Relaxed point defects in PrMg5 (P6/mmm)

Each is one defect in a periodic cell, named by the atoms that it adds and removes. Nearby atoms may have rearranged, and its site needn't be the most stable one. Unless it was free, the lattice is the bulk crystal's, which may come from another functional.

One interstitial C atom (CMg60Pr12), relaxed in r2SCAN with the lattice free:
73
Lattice="5.1321 8.8849 0 5.1321 -8.8849 0 0 0 -20.318" pbc="T T T"
Pr 7.7 -4.388 -20.309
Pr 0.048 -0.001 -20.309
C 2.568 -0.001 -20.309
Pr 5.087 -0.001 -20.309
Pr 7.7 4.385 -20.309
Mg 2.568 -1.459 -18.645
Mg 2.568 1.456 -18.645
Mg 5.143 -5.922 -18.486
Mg 5.125 -2.965 -18.486
Mg 7.7 -1.492 -18.494
Mg 7.7 1.49 -18.494
Mg 5.125 2.963 -18.486
Mg 5.143 5.92 -18.486
Mg 7.7 -4.436 -16.909
Mg 5.175 -0.001 -16.893
Mg 10.225 -0.001 -16.893
Mg 7.7 4.433 -16.909
Mg 2.568 -1.494 -15.421
Mg 2.568 1.491 -15.421
Mg 5.123 -5.922 -15.242
Mg 5.144 -2.965 -15.242
Mg 7.7 -1.481 -15.243
Mg 7.7 1.479 -15.243
Mg 5.144 2.963 -15.242
Mg 5.123 5.92 -15.242
Pr 2.568 -4.408 -13.528
Pr 0.032 -0.001 -13.532
Pr 5.104 -0.001 -13.532
Pr 2.568 4.406 -13.528
Mg 5.125 -5.925 -11.771
Mg 5.143 -2.963 -11.771
Mg 2.568 -1.486 -11.767
Mg 7.7 -1.483 -11.792
Mg 2.568 1.484 -11.767
Mg 7.7 1.48 -11.792
Mg 5.143 2.96 -11.771
Mg 5.125 5.922 -11.771
Mg 7.7 -4.431 -10.15
Mg 5.157 -0.001 -10.15
Mg 10.242 -0.001 -10.15
Mg 7.7 4.428 -10.15
Mg 5.125 -5.925 -8.529
Mg 5.143 -2.963 -8.529
Mg 2.568 -1.486 -8.534
Mg 7.7 -1.483 -8.508
Mg 2.568 1.484 -8.534
Mg 7.7 1.48 -8.508
Mg 5.143 2.96 -8.529
Mg 5.125 5.922 -8.529
Pr 2.568 -4.408 -6.773
Pr 0.032 -0.001 -6.769
Pr 5.104 -0.001 -6.769
Pr 2.568 4.406 -6.773
Mg 5.123 -5.922 -5.059
Mg 5.144 -2.965 -5.059
Mg 7.7 -1.481 -5.058
Mg 7.7 1.479 -5.058
Mg 5.144 2.963 -5.059
Mg 5.123 5.92 -5.059
Mg 2.568 -1.494 -4.88
Mg 2.568 1.491 -4.88
Mg 7.7 -4.436 -3.392
Mg 5.175 -0.001 -3.407
Mg 10.225 -0.001 -3.407
Mg 7.7 4.433 -3.392
Mg 5.143 -5.922 -1.815
Mg 5.125 -2.965 -1.815
Mg 7.7 -1.492 -1.807
Mg 7.7 1.49 -1.807
Mg 5.125 2.963 -1.815
Mg 5.143 5.92 -1.815
Mg 2.568 -1.459 -1.656
Mg 2.568 1.456 -1.656
